Relaxed structures from a DFT study of O on N's site at the threading screw (c-type) dislocation in GaN (P63mc)

They can include metastable forms and reference structures, such as a clean host or a free molecule. Learned potentials proposed many of the starting structures, and made any amorphous part.

The defect in the dipole's cell (Ga336N335O, net moment 1 μB), relaxed in r2SCAN:
672
Lattice="17.5781 -19.2567 2.5678 20.6375 19.2567 -2.5087 0 0 10.3674" pbc="T T T"
N 15.377 13.303 -1.4
N 16.963 10.536 -1.34
N 23.31 10.565 -1.296
N 24.896 13.33 -1.292
N 20.137 10.553 -1.241
N 18.547 13.312 -1.198
N 21.723 13.324 -1.165
N 20.12 16.082 -0.964
N 23.296 16.093 -1
Ga 13.747 8.701 -0.917
Ga 26.509 8.74 -0.868
Ga 15.343 11.456 -0.804
Ga 15.338 5.951 -0.654
Ga 16.936 8.705 -0.681
Ga 23.32 8.732 -0.652
Ga 24.921 11.48 -0.726
Ga 24.9 5.996 -0.643
Ga 20.128 8.719 -0.59
Ga 18.533 11.46 -0.621
Ga 21.728 11.472 -0.595
Ga 16.935 14.208 -0.587
Ga 18.531 5.966 -0.498
Ga 21.718 5.982 -0.492
Ga 20.128 14.213 -0.47
Ga 23.322 14.223 -0.514
N 4.258 3.242 -0.263
Ga 16.943 3.213 -0.318
Ga 20.125 3.226 -0.26
Ga 23.288 3.246 -0.31
Ga 18.52 16.956 -0.266
Ga 21.708 16.964 -0.24
N 32.818 3.205 -0.072
Ga 12.197 0.459 0.021
Ga 15.381 0.465 -0.003
Ga 18.561 0.469 0.016
Ga 21.727 0.482 0.035
Ga 24.865 0.513 0.027
N 7.501 3.231 0.052
N 9.266 0.387 0.231
Ga 2.643 2.288 0.215
Ga 17.005 -2.287 0.329
Ga 5.834 2.286 0.344
Ga 34.47 2.255 0.333
Ga 23.377 -2.265 0.399
N 28.245 -3.163 0.493
Ga 13.824 -2.287 0.483
Ga 31.175 2.311 0.513
N 9.054 5.953 0.499
N 31.198 5.953 0.486
Ga 26.554 -2.238 0.635
N 10.619 8.707 0.695
N 29.65 8.73 0.749
Ga 24.978 -5.017 0.791
N 8.949 -3.15 0.775
N 10.74 3.215 0.806
Ga 32.861 5.019 0.812
N 7.431 -5.928 0.921
Ga 12.243 -5.028 0.908
Ga 10.635 -2.247 0.937
Ga 9.053 2.384 0.869
N 29.409 3.268 0.862
Ga 7.396 5.033 0.867
N 12.22 5.946 0.972
N 28.028 5.998 0.975
N 13.79 8.699 1.039
Ga 10.65 -7.776 1.144
Ga 26.568 -7.779 1.082
N 31.372 -3.159 1.134
Ga 8.986 7.781 1.147
N 26.47 8.745 1.087
N 15.388 11.442 1.149
Ga 28.15 -4.995 1.19
N 24.894 11.501 1.229
N 5.817 -3.167 1.311
N 15.366 5.921 1.303
N 24.882 5.965 1.311
N 16.959 8.688 1.273
N 23.304 8.726 1.301
N 18.551 11.462 1.332
Ga 29.738 -7.786 1.444
Ga 9.065 -4.988 1.363
N 13.796 3.137 1.442
N 26.424 3.184 1.41
Ga 10.582 5.024 1.389
Ga 29.668 5.072 1.399
N 20.131 8.708 1.363
N 21.722 11.481 1.358
N 16.979 14.218 1.366
N 23.31 14.253 1.44
Ga 7.478 -7.772 1.505
N 34.523 -3.173 1.496
Ga 29.727 -2.198 1.533
N 18.543 5.935 1.456
N 21.716 5.951 1.462
Ga 12.161 7.788 1.537
N 20.14 14.235 1.483
N 16.963 3.166 1.64
N 23.299 3.189 1.647
Ga 28.097 7.828 1.574
Ga 13.754 10.538 1.644
Ga 31.325 -5.03 1.674
N 7.166 -0.375 1.657
N 20.136 3.181 1.696
Ga 26.516 10.576 1.728
N 18.556 16.991 1.687
N 21.72 17.001 1.714
Ga 5.878 -5.032 1.784
N 1.031 -0.411 1.833
N 4.17 -0.392 1.795
N 32.88 -0.38 1.812
N 28.219 0.374 1.751
Ga 15.342 7.783 1.842
Ga 15.368 13.257 1.831
Ga 7.4 -2.256 1.885
N 36.075 -0.413 1.886
Ga 28.056 2.31 1.934
Ga 13.747 5.027 1.871
Ga 26.503 5.067 1.864
Ga 24.918 7.819 1.871
Ga 16.947 10.528 1.89
Ga 23.329 10.564 1.934
Ga 24.928 13.322 1.937
N 12.249 0.288 1.977
N 15.41 0.393 1.953
N 18.582 0.417 1.973
N 21.765 0.426 1.993
N 24.964 0.42 1.992
Ga 18.538 7.792 2.004
Ga 21.729 7.808 2.015
Ga 20.137 10.547 1.99
Ga 18.545 13.284 2.031
Ga 32.904 -2.294 2.116
N 29.531 -0.265 2.051
Ga 12.227 2.217 2.055
Ga 16.942 5.042 2.105
Ga 23.32 5.065 2.113
Ga 21.734 13.303 2.064
N 18.623 -16.021 2.229
Ga 4.253 -2.28 2.179
N 2.631 2.351 2.17
Ga 20.133 5.053 2.179
Ga 23.327 16.058 2.227
N 15.412 -16.03 2.268
N 17.014 -2.339 2.283
N 20.205 -2.327 2.272
Ga 8.807 0.341 2.303
Ga 15.374 2.286 2.324
Ga 24.899 2.32 2.331
N 34.475 2.344 2.283
N 5.812 2.379 2.293
Ga 20.134 16.04 2.263
N 13.836 -2.364 2.435
N 23.409 -2.321 2.358
Ga 18.551 2.299 2.41
Ga 21.729 2.31 2.421
N 17.004 -13.29 2.482
N 20.217 -13.283 2.497
N 18.612 -5.073 2.487
N 21.811 -5.063 2.54
N 31.271 2.437 2.545
N 13.784 -13.296 2.623
N 18.61 -10.549 2.597
N 17.009 -7.816 2.626
N 20.213 -7.807 2.615
N 15.417 -5.084 2.584
N 26.641 -2.337 2.614
Ga 34.489 0.444 2.637
Ga 2.608 0.462 2.573
Ga 5.722 0.473 2.575
Ga 37.663 0.452 2.638
Ga 31.371 0.567 2.594
N 23.43 -13.287 2.684
N 15.401 -10.558 2.673
N 21.818 -10.544 2.678
N 25.009 -5.048 2.747
Ga 17.001 -0.456 2.707
Ga 20.176 -0.447 2.717
Ga 17.028 -16.975 2.773
N 13.81 -7.822 2.792
N 23.415 -7.798 2.756
Ga 13.843 -0.462 2.755
Ga 23.362 -0.433 2.754
Ga 26.568 -0.427 2.783
N 8.967 2.267 2.824
N 7.426 5.061 2.82
N 32.851 5.1 2.765
N 12.193 -10.546 2.907
N 25.018 -10.547 2.914
N 12.232 -5.095 2.86
N 10.68 -2.425 2.897
Ga 18.611 -14.221 3.04
N 26.603 -7.794 3.038
Ga 18.613 -3.204 2.984
Ga 21.8 -3.191 3.025
Ga 4.211 3.214 2.963
Ga 15.417 -14.23 3.094
Ga 21.798 -14.219 3.135
N 10.609 -7.775 3.101
N 28.202 -5.055 3.149
Ga 15.442 -3.214 3.069
Ga 10.717 -0.538 3.106
Ga 32.909 3.21 3.13
N 9.033 7.769 3.106
Ga 17.017 -11.474 3.223
Ga 20.204 -11.465 3.23
Ga 17.026 -5.965 3.203
Ga 20.208 -5.953 3.185
Ga 24.998 -3.167 3.203
Ga 15.429 -8.726 3.336
Ga 18.614 -8.714 3.252
Ga 21.798 -8.706 3.321
Ga 23.391 -5.941 3.316
N 9.012 -4.994 3.324
Ga 7.383 3.18 3.264
N 29.626 5.071 3.346
Ga 13.825 -11.477 3.374
Ga 23.387 -11.466 3.397
N 29.784 -7.796 3.401
Ga 13.853 -5.98 3.383
Ga 12.303 -3.245 3.364
N 10.628 4.971 3.351
Ga 24.976 -8.708 3.538
N 7.432 -7.755 3.462
N 29.928 -2.468 3.478
N 12.203 7.753 3.495
N 28.061 7.81 3.529
Ga 12.238 -8.712 3.569
Ga 26.558 -5.947 3.61
N 31.414 -5.085 3.623
N 13.789 10.529 3.601
Ga 10.645 -11.473 3.685
Ga 10.656 -5.938 3.727
N 5.847 -4.981 3.742
Ga 28.193 -3.227 3.716
Ga 8.981 5.927 3.723
Ga 31.303 5.954 3.714
N 26.485 10.57 3.683
N 7.433 -2.174 3.844
N 13.794 4.985 3.829
N 26.458 5.053 3.817
N 15.374 7.763 3.797
N 24.891 7.807 3.825
N 16.965 10.533 3.844
N 15.38 13.297 3.784
Ga 9.063 -8.695 3.909
Ga 28.149 -8.711 3.869
N 27.955 2.274 3.877
Ga 29.606 3.252 3.928
Ga 10.572 8.701 3.922
N 20.139 10.549 3.943
N 23.312 10.563 3.888
N 24.897 13.329 3.892
Ga 29.748 -5.966 4.031
Ga 9.082 -3.168 3.979
N 12.242 2.174 4
Ga 10.567 3.138 3.999
N 18.55 7.779 3.957
N 21.721 7.795 3.968
Ga 29.704 8.722 3.978
N 18.553 13.304 3.985
N 21.725 13.321 4.018
Ga 7.479 -5.931 4.149
N 32.996 -2.281 4.064
N 4.26 -2.234 4.135
Ga 29.733 -0.673 4.097
N 16.963 5.011 4.06
N 20.135 5.027 4.132
N 23.3 5.042 4.066
Ga 12.153 5.932 4.2
Ga 28.095 5.995 4.208
N 20.126 16.078 4.219
N 23.299 16.091 4.184
N 15.38 2.245 4.277
N 24.868 2.289 4.282
Ga 13.747 8.699 4.267
Ga 26.514 8.737 4.317
Ga 31.391 -3.302 4.381
N 18.554 2.264 4.364
N 21.721 2.276 4.374
Ga 15.344 11.451 4.38
Ga 5.9 -3.177 4.536
N 2.656 0.502 4.526
N 5.857 0.535 4.508
Ga 15.34 5.95 4.53
Ga 24.913 5.993 4.54
Ga 16.937 8.703 4.503
Ga 23.323 8.73 4.532
Ga 24.923 11.479 4.458
N 31.358 0.404 4.561
N 34.519 0.481 4.59
N 37.689 0.491 4.591
Ga 26.492 3.266 4.63
Ga 20.131 8.717 4.594
Ga 18.536 11.455 4.563
Ga 21.729 11.47 4.589
Ga 16.942 14.195 4.598
N 17.024 -16.918 4.728
Ga 34.535 -3.239 4.719
N 13.777 -0.512 4.711
N 16.976 -0.493 4.662
N 20.157 -0.483 4.671
N 23.317 -0.476 4.707
N 26.413 -0.47 4.743
Ga 13.74 3.199 4.664
Ga 18.535 5.964 4.686
Ga 21.725 5.98 4.692
Ga 20.131 14.209 4.714
Ga 23.323 14.222 4.67
N 18.6 -3.228 4.939
Ga 7.511 -0.405 4.896
N 4.261 3.243 4.92
Ga 16.947 3.213 4.867
Ga 20.135 3.226 4.925
Ga 23.313 3.247 4.875
Ga 18.527 16.949 4.918
Ga 21.711 16.962 4.944
N 15.411 -14.176 5.05
N 18.611 -14.173 4.995
N 15.393 -3.235 5.025
N 21.806 -3.221 4.982
Ga 4.266 -0.45 5.029
Ga 32.933 -0.533 5.02
Ga 28.021 0.527 4.961
N 21.807 -14.165 5.089
N 20.214 -5.963 5.139
Ga 1.068 -0.463 5.062
Ga 36.104 -0.478 5.111
N 10.468 -0.408 5.085
N 32.88 3.229 5.076
N 17.01 -11.441 5.177
N 20.213 -11.436 5.183
N 18.612 -8.703 5.205
N 17.007 -5.969 5.157
N 25.019 -3.212 5.164
Ga 12.198 0.46 5.205
Ga 15.383 0.465 5.181
Ga 18.564 0.469 5.2
Ga 21.735 0.483 5.219
Ga 24.882 0.516 5.208
N 7.502 3.232 5.236
N 13.807 -11.44 5.329
N 15.406 -8.706 5.29
N 21.818 -8.702 5.275
N 13.797 -5.966 5.339
N 23.422 -5.96 5.272
N 12.168 -3.21 5.328
N 23.414 -11.446 5.351
N 9.267 0.387 5.415
Ga 2.647 2.288 5.398
Ga 15.438 -16.058 5.491
Ga 18.616 -16.049 5.456
N 12.199 -8.704 5.525
N 25.018 -8.714 5.494
Ga 17.006 -2.286 5.512
Ga 20.194 -2.279 5.5
Ga 5.836 2.286 5.527
Ga 34.498 2.263 5.51
N 10.606 -11.461 5.643
N 26.621 -5.953 5.569
Ga 23.382 -2.262 5.584
Ga 31.367 2.153 5.588
Ga 17.017 -13.302 5.71
Ga 20.2 -13.294 5.726
N 10.592 -5.938 5.687
Ga 18.611 -5.036 5.717
N 28.251 -3.166 5.676
Ga 13.825 -2.286 5.667
N 9.055 5.953 5.683
N 31.236 5.957 5.672
Ga 18.61 -10.544 5.827
N 28.198 -8.725 5.826
Ga 20.206 -7.787 5.845
Ga 15.426 -5.041 5.815
Ga 21.798 -5.028 5.769
Ga 26.564 -2.232 5.817
Ga 13.838 -13.301 5.854
Ga 23.381 -13.3 5.91
Ga 15.426 -10.549 5.903
Ga 21.796 -10.541 5.907
N 9.02 -8.7 5.865
Ga 17.02 -7.793 5.857
N 29.699 3.153 5.897
N 10.62 8.707 5.878
N 29.659 8.723 5.934
Ga 13.834 -7.795 6.022
Ga 23.392 -7.783 5.985
N 29.79 -5.953 5.988
Ga 24.981 -5.014 5.975
N 8.95 -3.149 5.958
N 10.741 3.215 5.99
Ga 32.88 5.002 5.991
Ga 24.981 -10.551 6.141
Ga 12.24 -10.546 6.133
N 7.431 -5.927 6.105
Ga 12.244 -5.026 6.092
Ga 10.636 -2.247 6.121
Ga 9.054 2.385 6.053
Ga 7.397 5.033 6.05
N 12.221 5.947 6.156
N 28.08 5.948 6.155
N 13.791 8.699 6.223
Ga 10.651 -7.772 6.328
Ga 26.568 -7.78 6.265
N 31.381 -3.172 6.316
Ga 8.986 7.781 6.331
N 26.487 8.726 6.271
N 15.389 11.442 6.333
Ga 28.151 -4.998 6.375
N 24.9 11.494 6.413
Ga 9.065 -4.987 6.547
N 5.818 -3.166 6.495
Ga 29.732 4.984 6.533
N 15.368 5.921 6.487
N 24.905 5.952 6.495
N 16.961 8.688 6.457
N 20.135 8.706 6.548
N 23.312 8.72 6.485
N 18.552 11.462 6.516
N 21.725 11.479 6.542
Ga 29.738 -7.789 6.628
N 13.798 3.137 6.626
N 26.532 3.171 6.582
Ga 10.583 5.025 6.573
N 18.547 5.933 6.64
N 21.727 5.947 6.646
N 16.978 14.221 6.552
N 23.311 14.251 6.624
Ga 7.478 -7.771 6.689
N 34.54 -3.194 6.675
Ga 29.735 -2.216 6.717
Ga 12.162 7.788 6.72
N 20.14 14.234 6.667
N 7.167 -0.375 6.841
N 16.968 3.166 6.823
N 23.336 3.184 6.83
Ga 28.118 7.795 6.751
Ga 13.754 10.538 6.828
Ga 31.327 -5.039 6.858
N 28.267 0.385 6.929
N 20.15 3.18 6.88
Ga 26.523 10.564 6.909
N 18.552 16.99 6.871
N 21.718 17 6.898
Ga 5.878 -5.032 6.968
N 1.037 -0.413 7.017
N 4.173 -0.393 6.978
N 32.929 -0.442 6.981
Ga 26.533 5.054 7.046
Ga 15.343 7.783 7.026
Ga 15.368 13.259 7.015
Ga 7.401 -2.255 7.069
N 36.09 -0.422 7.069
N 15.412 0.393 7.137
Ga 28.186 2.308 7.117
Ga 13.748 5.027 7.055
Ga 24.928 7.81 7.053
Ga 16.948 10.528 7.074
Ga 23.332 10.56 7.117
Ga 24.93 13.317 7.12
N 29.558 -0.278 7.23
N 12.251 0.288 7.161
N 18.586 0.418 7.156
N 21.774 0.426 7.176
N 24.981 0.417 7.17
Ga 12.229 2.217 7.239
Ga 18.54 7.791 7.187
Ga 21.734 7.805 7.198
Ga 20.138 10.546 7.174
Ga 18.544 13.285 7.216
Ga 21.735 13.302 7.248
Ga 32.926 -2.333 7.306
Ga 16.945 5.042 7.289
Ga 23.334 5.061 7.296
N 15.433 -16.026 7.446
N 18.631 -16.02 7.411
Ga 4.254 -2.281 7.363
O 31.675 2.198 7.443
N 2.638 2.35 7.354
Ga 20.139 5.052 7.362
Ga 20.132 16.041 7.447
Ga 23.326 16.056 7.411
N 17.015 -2.339 7.467
N 20.208 -2.326 7.456
N 23.413 -2.319 7.542
Ga 8.809 0.341 7.487
Ga 15.377 2.286 7.507
Ga 24.95 2.316 7.505
N 34.522 2.333 7.471
N 5.815 2.379 7.477
N 13.837 -2.364 7.619
Ga 18.559 2.299 7.593
Ga 21.748 2.31 7.602
N 17.011 -13.288 7.665
N 20.22 -13.282 7.681
N 18.613 -5.072 7.671
N 21.812 -5.061 7.723
N 13.798 -13.293 7.813
N 18.612 -10.548 7.78
N 17.011 -7.815 7.81
N 20.214 -7.806 7.799
N 15.418 -5.084 7.768
N 26.648 -2.332 7.794
Ga 31.404 0.43 7.771
Ga 34.504 0.43 7.817
Ga 37.671 0.449 7.822
Ga 2.611 0.461 7.757
Ga 5.723 0.473 7.759
N 23.431 -13.286 7.867
N 15.404 -10.555 7.857
N 21.819 -10.543 7.862
N 23.415 -7.797 7.94
N 25.011 -5.045 7.93
Ga 13.845 -0.462 7.939
Ga 17.003 -0.455 7.891
Ga 20.18 -0.445 7.9
Ga 23.371 -0.429 7.938
Ga 17.04 -16.975 7.954
N 13.811 -7.821 7.976
N 12.232 -5.095 8.044
Ga 26.58 -0.421 7.969
N 8.969 2.268 8.008
N 32.83 5.048 7.954
N 7.426 5.061 8.004
N 12.198 -10.544 8.091
N 25.019 -10.547 8.097
N 10.681 -2.425 8.081
Ga 4.214 3.214 8.147
Ga 18.616 -14.221 8.224
N 26.603 -7.794 8.221
Ga 18.615 -3.203 8.168
Ga 21.802 -3.189 8.209
Ga 15.427 -14.23 8.279
Ga 21.8 -14.219 8.319
N 10.61 -7.777 8.285
N 28.201 -5.056 8.333
Ga 15.443 -3.214 8.253
Ga 10.718 -0.539 8.29
N 9.033 7.769 8.289
Ga 17.019 -11.473 8.407
Ga 20.206 -11.464 8.414
Ga 18.615 -8.713 8.435
Ga 17.027 -5.964 8.387
Ga 20.209 -5.952 8.368
Ga 25.002 -3.162 8.386
Ga 7.383 3.18 8.448
Ga 32.975 3.184 8.35
Ga 15.431 -8.725 8.52
Ga 21.799 -8.705 8.504
Ga 23.392 -5.939 8.499
N 9.012 -4.995 8.508
Ga 12.303 -3.245 8.548
N 10.627 4.971 8.535
N 29.578 5.031 8.501
Ga 13.829 -11.476 8.556
Ga 23.387 -11.465 8.581
N 7.435 -7.759 8.646
N 29.785 -7.796 8.585
Ga 13.853 -5.98 8.567
Ga 24.976 -8.708 8.721
N 29.922 -2.47 8.661
N 12.203 7.754 8.678
N 28.053 7.808 8.707
Ga 12.239 -8.712 8.753
Ga 26.558 -5.947 8.794
N 31.414 -5.084 8.808
N 13.789 10.531 8.784
Ga 10.654 -11.479 8.874
Ga 10.656 -5.939 8.911
N 5.847 -4.983 8.926
Ga 28.19 -3.227 8.901
Ga 8.981 5.927 8.907
Ga 31.258 5.915 8.893
N 26.483 10.57 8.864
N 7.433 -2.174 9.028
N 13.793 4.985 9.012
N 26.438 5.045 9.004
N 15.373 7.765 8.981
N 24.887 7.808 9.007
Ga 9.065 -8.701 9.092
Ga 28.15 -8.711 9.053
N 27.846 2.229 9.072
N 18.548 7.781 9.14
Ga 10.572 8.702 9.106
Ga 29.748 -5.965 9.215
Ga 9.082 -3.169 9.163
N 12.241 2.174 9.184
Ga 10.566 3.138 9.182
N 16.96 5.012 9.243
N 23.29 5.041 9.249
N 21.718 7.797 9.151
Ga 29.699 8.714 9.16
Ga 7.48 -5.934 9.332
N 32.989 -2.276 9.257
N 4.259 -2.234 9.319
Ga 29.719 -0.669 9.292
Ga 29.434 3.277 9.321
N 20.129 5.028 9.315
Ga 12.152 5.933 9.383
Ga 28.071 5.999 9.388
N 15.377 2.245 9.46
N 18.547 2.263 9.546
N 24.822 2.275 9.453
Ga 31.386 -3.298 9.567
N 21.703 2.273 9.554
Ga 5.899 -3.178 9.72
N 31.325 0.43 9.713
N 2.652 0.501 9.71
N 5.855 0.535 9.692
N 16.973 -0.494 9.845
N 34.503 0.479 9.773
N 37.681 0.491 9.776
Ga 13.739 3.199 9.848
Ga 26.423 3.261 9.828
N 17.042 -16.921 9.91
Ga 34.527 -3.232 9.907
N 13.775 -0.512 9.895
N 20.151 -0.485 9.854
N 23.304 -0.481 9.89
N 26.383 -0.49 9.928
N 18.598 -3.23 10.123
Ga 7.51 -0.406 10.08
N 15.41 -14.181 10.236
N 18.611 -14.173 10.179
N 15.392 -3.237 10.209
N 21.802 -3.223 10.165
Ga 1.063 -0.462 10.246
Ga 4.263 -0.45 10.212
Ga 32.895 -0.495 10.212
Ga 27.985 0.507 10.154
N 21.807 -14.165 10.273
N 17.005 -5.971 10.341
N 20.212 -5.964 10.322
N 25.013 -3.218 10.347
Ga 36.092 -0.476 10.295
N 10.466 -0.409 10.269
N 17.008 -11.442 10.361
N 20.212 -11.436 10.367
N 18.611 -8.704 10.388
N 13.799 -11.454 10.512
N 23.414 -11.446 10.535
N 15.403 -8.712 10.474
N 21.817 -8.702 10.458
N 13.795 -5.97 10.523
N 23.42 -5.962 10.456
N 12.168 -3.211 10.512
Ga 18.624 -16.049 10.641
Ga 15.464 -16.063 10.679
N 12.196 -8.714 10.71
N 25.018 -8.714 10.678
Ga 20.191 -2.281 10.683
N 10.601 -11.486 10.833
N 26.621 -5.952 10.753
Ga 17.016 -13.302 10.895
Ga 20.2 -13.294 10.91
N 10.591 -5.941 10.871
Ga 18.609 -5.038 10.901
Ga 13.824 -13.316 11.034
Ga 18.609 -10.545 11.01
N 9.02 -8.706 11.049
N 28.198 -8.724 11.01
Ga 17.017 -7.796 11.04
Ga 20.205 -7.788 11.029
Ga 15.425 -5.044 10.998
Ga 21.797 -5.03 10.952
Ga 23.381 -13.299 11.094
Ga 15.421 -10.556 11.086
Ga 21.795 -10.541 11.091
Ga 13.83 -7.8 11.206
Ga 23.391 -7.784 11.168
N 29.79 -5.95 11.172
Ga 12.232 -10.559 11.318
Ga 24.98 -10.55 11.325
